Relaxed structures: amorphous Fe42B35Ni23

A learned potential made each cell by melting and quenching, and DFT then relaxed it at 0 K.

A cell of the glass, with its volume free (B34Fe41Ni22), relaxed in r2SCAN:
97
Lattice="9.6325 0 0 0 9.6325 0 0 0 9.6325" pbc="T T T"
B 0.013 8.798 0.015
B 6.005 4.312 0.063
Ni 6.158 0.01 0.152
Ni 3.418 0.346 0.189
Fe 1.991 7.667 0.221
B 0.36 3.765 0.319
B 3.579 6.204 0.273
Fe 8.074 4.651 0.673
B 6.294 7.811 0.69
Fe 3.864 4.035 0.762
B 6.846 1.557 1.205
Fe 8.771 2.305 1.182
B 3.028 1.923 1.449
Fe 5.477 5.982 1.387
Fe 1.096 0.416 1.458
Fe 4.099 8.052 1.544
B 0.201 7.866 1.556
Fe 8.308 9.506 1.63
Ni 7.833 6.941 1.677
Fe 1.424 3.334 1.932
Ni 0.548 5.797 1.882
Fe 6.241 3.448 1.958
B 3.107 0.16 2.172
Fe 4.944 1.2 2.248
Fe 3.018 5.732 2.352
Fe 6.181 8.665 2.571
B 7.201 5.222 2.673
B 0.151 1.904 2.864
Ni 3.667 3.27 2.949
Fe 1.914 8.229 2.936
Ni 8.813 3.953 3.166
Fe 7.554 1.761 3.283
B 6.52 6.737 3.344
B 4.762 7.133 3.317
Ni 2.164 1.465 3.384
Ni 9.238 7.356 3.535
B 1.31 6.344 3.617
Fe 5.262 5.019 3.71
Fe 0.068 0.063 3.834
B 7.743 9.235 3.766
B 6.935 3.816 3.93
B 6.027 0.523 4.104
Fe 1.521 4.366 4.102
Fe 3.997 9.252 4.092
Fe 5.36 2.522 4.457
B 3.496 4.422 4.513
Fe 3.146 6.569 4.628
Ni 7.637 5.645 4.694
Fe 0.267 2.332 4.918
Fe 6.363 8.256 4.93
B 5.302 6.577 4.961
B 9.322 4.512 5.117
B 1.638 0.823 5.17
Ni 7.656 0.675 5.532
Fe 2.958 2.603 5.521
Ni 1.792 8.536 5.528
B 6.22 4.37 5.613
Fe 0.862 6.222 5.638
Fe 7.848 3.244 5.709
Fe 8.625 8.018 5.792
B 0.051 0.275 5.91
B 3.1 0.396 6.006
B 2.48 4.851 5.964
Fe 5.169 0.695 6.051
Fe 4.479 5.109 6.153
Fe 4.326 7.941 6.265
B 8.896 1.792 6.693
Ni 6.398 6.414 6.693
Ni 5.217 3.027 6.84
Fe 0.809 3.78 6.799
Fe 8.659 5.624 6.981
Fe 1.288 1.251 7.235
Fe 6.515 8.725 7.435
Ni 2.771 6.397 7.499
Fe 0.692 7.946 7.569
Ni 3.594 1.567 7.677
Ni 3.061 3.862 7.73
Ni 2.869 8.933 7.749
Fe 6.803 1.597 7.759
B 0.92 5.827 7.806
B 8.135 7.482 7.762
Fe 8.704 0.055 7.893
Ni 6.97 4.176 7.921
B 4.883 0.195 8.233
Ni 8.944 2.698 8.459
Ni 4.786 5.328 8.519
B 9.508 4.704 8.626
Fe 4.639 7.711 8.851
B 1.481 0.037 8.998
Fe 6.886 6.378 9.027
Ni 9.34 6.668 9.335
B 7.789 8.314 9.342
B 0.106 1.06 9.395
Ni 1.869 2.32 9.392
Fe 5.087 2.245 9.457
Fe 1.864 5.045 9.499
B 7.111 2.868 9.593

A cell of the glass, with its volume free (B34Fe41Ni23), relaxed in r2SCAN:
98
Lattice="9.6761 0 0 0 9.6761 0 0 0 9.6761" pbc="T T T"
Fe 7.282 6.637 0.145
B 7.876 8.739 0.216
Fe 0.996 5.032 0.259
B 3.3 5.643 0.402
B 8.163 2.213 0.626
Ni 0.223 8.691 0.594
Fe 2.112 7.26 0.754
B 8.775 0.59 1.023
Fe 4.416 9.428 1.039
Fe 8.269 4.362 1.087
B 6.305 4.905 1.235
B 6.373 8.224 1.234
Fe 6.761 0.629 1.272
B 5.159 1.938 1.457
Ni 1.935 3.12 1.469
Fe 4.345 4.052 1.523
Fe 4.759 6.632 1.569
Fe 1.815 0.695 1.726
Ni 9.544 6.456 1.896
B 3.513 1.911 1.99
B 2.838 8.612 1.994
Ni 9.412 2.299 2.224
B 0.399 4.388 2.186
Fe 2.289 5.409 2.3
Fe 8.177 8.49 2.3
Fe 6.899 2.847 2.357
Fe 7.067 6.54 2.506
B 9.589 0.24 2.578
B 5.75 1.008 3.025
Ni 1.116 8.292 3.115
Ni 5.692 8.661 3.098
B 2.465 2.105 3.317
Ni 5.94 4.719 3.278
B 4.131 5.421 3.36
Fe 3.495 0.236 3.519
Ni 3.293 7.36 3.47
Ni 4.629 2.534 3.581
Ni 8.617 4.912 3.615
Ni 7.669 0.784 3.652
Ni 1.209 3.584 3.892
B 8.921 7.143 3.892
B 9.114 9.046 4.082
Fe 0.91 1.006 4.186
B 2.727 5.198 4.284
Ni 0.994 6.058 4.442
B 6.453 2.32 4.531
B 7.253 6.179 4.522
Fe 8.543 2.727 4.595
Ni 5.312 6.664 4.596
B 2.36 8.797 4.79
B 4.273 8.459 4.886
Fe 7.362 8.267 4.98
Ni 4.277 4.326 5.116
Fe 5.484 0.544 5.151
Fe 3 2.016 5.406
B 0.023 4.35 5.378
Fe 6.787 4.332 5.451
Fe 0.575 8.213 5.691
B 5.157 2.616 5.827
Fe 8.767 6.211 5.948
Fe 3.056 6.803 5.897
Fe 8.68 0.435 5.968
B 1.431 0.489 6.065
Fe 2.09 4.345 6.112
B 6.693 6.54 6.229
Fe 0.416 2.374 6.464
B 8.465 3.788 6.525
B 1.15 6.413 6.647
Ni 5.419 8.162 6.586
Fe 7.092 2.218 6.737
Fe 3.135 9.084 6.69
B 6.751 0.031 6.835
Ni 4.985 5.638 6.891
B 5.778 3.73 7.334
Fe 4.99 1.074 7.513
Ni 3.877 3.429 7.516
Fe 0.22 4.829 7.473
Fe 7.909 7.994 7.522
Fe 2.403 1.376 7.65
B 2.003 7.686 7.68
Ni 7.313 5.103 7.772
Fe 0.504 9.433 7.827
B 6.118 6.821 8.05
Fe 2.553 5.638 8.11
Ni 1.592 3.273 8.531
Ni 0.25 7.019 8.466
Fe 7.843 0.801 8.58
Ni 8.706 3.169 8.6
Fe 4.072 7.404 8.661
Fe 6.02 8.839 8.884
B 8.835 5.38 9.112
Fe 5.142 5.101 9.162
Fe 2.517 9.295 9.233
Fe 6.32 2.997 9.442
B 3.148 4.039 9.445
B 5.469 1.101 9.494
Ni 0.523 1.441 9.501
Fe 3.634 2.025 9.635

A cell of the glass, with its volume free (B36Fe43Ni23), relaxed in r2SCAN:
102
Lattice="9.8051 0 0 0 9.8051 0 0 0 9.8051" pbc="T T T"
Ni 7.698 5.472 0.43
Ni 2.117 5.642 0.379
B 4.692 2.039 0.505
Fe 3.972 4.021 0.536
Fe 8.977 3.148 0.553
B 1.366 7.486 0.595
Ni 6.333 3.278 0.706
Fe 5.358 6.3 0.704
Fe 3.474 7.854 0.72
Fe 2.669 1.457 0.8
Ni 7.256 8.574 0.766
B 9.025 9.538 1.143
Fe 4.85 0.247 1.376
Fe 7.53 1.199 1.4
B 1.131 2.76 1.483
Fe 9.303 7.202 1.505
B 5.568 8.115 1.592
Ni 0.32 4.814 1.87
B 3.627 5.874 1.905
Ni 1.201 9.123 1.896
Ni 9.722 1.349 2.228
B 3.022 9.766 2.268
Fe 2.587 4.076 2.501
Fe 7.114 6.8 2.546
Fe 4.497 2.467 2.569
Ni 1.82 6.772 2.584
B 6.492 2.442 2.673
Fe 7.935 4.009 2.67
Fe 5.463 4.831 2.653
Fe 4.088 8.072 2.966
Fe 8.595 8.919 3.133
Ni 2.192 1.644 3.201
Ni 6.295 9.258 3.161
B 4.16 0.558 3.428
B 0.651 8.113 3.625
Fe 0.233 3.172 3.687
Fe 9.369 6.329 3.771
B 1.316 5.201 3.902
B 5.698 1.271 4.035
Fe 7.879 1.481 3.956
Ni 3.533 5.814 4.01
B 4.181 3.864 4.231
Fe 2.381 9.114 4.323
Fe 0.319 0.522 4.499
Fe 6.12 3.217 4.498
Ni 5.706 7.134 4.511
Fe 7.373 5.314 4.629
B 7.739 7.379 4.644
B 8.181 3.407 4.822
B 5.304 5.148 4.897
B 3.707 7.578 5.024
Ni 3.823 1.938 5.115
B 1.475 2.163 5.08
Fe 4.845 9.439 5.121
Ni 2.381 3.965 5.162
Ni 9.479 8.226 5.399
Ni 0.057 4.6 5.548
Fe 1.653 6.79 5.456
Fe 7.292 9.317 5.523
Ni 9.285 2.237 6
B 4.95 7.707 6.317
B 1.232 9.117 6.258
Fe 6.206 1.575 6.401
Fe 4.827 3.808 6.459
Fe 8.76 6.324 6.545
Fe 3.758 5.967 6.574
Fe 6.346 6.228 6.649
Ni 7.349 3.926 6.682
Fe 3.161 8.669 6.708
B 4.098 0.773 6.837
B 1.138 3.212 6.752
Fe 1.976 1.223 6.856
B 2.865 3.202 7.047
Ni 9.407 0.126 7.281
B 0.337 7.79 7.345
Fe 5.577 9.267 7.45
Fe 1.663 5.165 7.535
B 7.445 0.133 7.63
B 0.259 2.135 7.884
Fe 9.363 4.087 7.977
B 1.502 9.346 8.042
B 6.212 2.894 8.124
B 3.567 4.247 8.193
B 7.745 5.547 8.178
Ni 4.269 2.29 8.343
Ni 4.775 7.305 8.332
Fe 7.687 7.784 8.274
Fe 8.061 1.991 8.421
Fe 2.13 7.399 8.416
Fe 5.578 4.891 8.544
B 3.615 5.828 8.846
B 7.455 3.922 8.864
Ni 9.685 6.302 8.907
Ni 3.599 9.762 8.851
Fe 1.812 3.142 9.024
Fe 6.151 0.851 9.218
B 8.237 0.109 9.296
Fe 9.798 8.571 9.341
Fe 0.454 1.094 9.649
B 5.318 8.687 9.632
B 0.522 4.605 9.676
B 1.923 9.176 9.756

A cell of the glass, with its volume free (B34Fe41Ni23), relaxed in r2SCAN:
98
Lattice="9.6969 0 0 0 9.6969 0 0 0 9.6969" pbc="T T T"
B 7.198 1.539 0.09
B 6.905 9.475 0.059
Fe 8.737 2.903 0.207
B 7.559 4.506 0.183
Fe 9.604 5.364 0.221
Fe 1.917 3.681 0.337
B 6.379 7.631 0.327
Ni 1.509 9.634 0.385
B 3.565 0.487 0.461
Fe 4.276 2.682 0.535
Fe 8.854 0.446 0.722
Ni 5.596 4.728 0.74
B 0.747 1.906 0.773
B 6.588 2.98 0.899
B 2.455 1.711 0.984
Ni 2.087 6.947 0.989
Ni 5.112 9.108 0.978
B 3.177 8.575 1.222
Ni 7.432 6.208 1.251
Fe 9.577 7.805 1.406
B 1.387 5.236 1.829
Ni 3.523 5.14 1.976
Fe 7.365 8.515 2.003
Ni 6.631 1.338 2.058
Ni 0.267 3.518 2.162
Fe 5.254 7.058 2.197
Ni 7.463 3.883 2.443
Fe 3.708 0.701 2.585
Ni 2.652 3.005 2.583
B 6.091 5.259 2.592
Fe 1.106 1.199 2.72
Fe 9.176 5.703 2.717
B 9.1 9.544 2.768
Fe 5.019 3.173 2.929
Ni 1.844 8.63 2.862
B 5.656 9.488 2.881
B 1.178 6.778 3.175
Fe 8.697 1.855 3.516
Fe 1.629 4.867 3.793
Fe 3.24 6.836 3.777
B 3.508 4.408 4.017
Ni 7.249 6.268 3.963
Fe 9.151 7.816 3.955
B 0.804 2.993 4.061
Ni 7.346 9.633 4.103
Ni 5.104 5.464 4.238
B 3.428 8.878 4.212
Fe 5.392 8.094 4.29
Ni 6.699 2.545 4.438
B 0.242 9.654 4.372
Fe 8.839 4.15 4.632
Fe 4.794 0.906 4.717
B 0.427 6.078 4.813
Fe 2.158 0.542 4.908
Fe 2.599 2.848 5.03
B 7.412 7.85 5.251
Fe 1.453 7.936 5.258
B 7.734 1.076 5.716
Fe 0.119 1.801 5.7
Fe 4.668 3.665 5.716
Fe 3.113 5.64 5.927
B 7.941 2.757 6.068
Fe 6.864 4.567 6.067
Fe 0.963 4.331 6.247
Fe 8.634 6.365 6.239
Fe 5.759 6.696 6.218
Ni 3.85 8.502 6.191
Ni 8.889 9.067 6.257
Ni 6.379 9.336 6.266
B 3.75 1.842 6.454
Ni 6.072 1.968 6.644
B 1.954 1.823 6.702
B 1.071 6.425 6.653
B 4.674 0.423 7.097
B 2.342 7.515 7.101
B 7.361 7.765 7.087
Ni 1.465 9.56 7.2
B 4.017 6.904 7.533
Fe 8.61 3.932 7.62
Fe 2.847 3.532 7.674
Fe 8.091 1.19 7.894
B 4.683 2.687 7.89
Fe 4.863 4.978 7.86
B 0.127 5.646 7.865
Fe 5.649 8.254 8.198
Ni 0.715 2.026 8.313
Fe 3.104 1.256 8.354
B 0.8 4.095 8.411
Fe 2.302 5.762 8.411
Fe 7.048 5.989 8.436
B 9.676 9.601 8.517
Ni 6.476 3.251 8.624
Fe 0.772 7.613 8.58
Fe 3.24 8.512 8.736
Ni 5.484 0.963 8.873
Fe 8.201 8.084 8.956
B 3.684 4.658 9.635
Fe 4.406 6.688 9.658
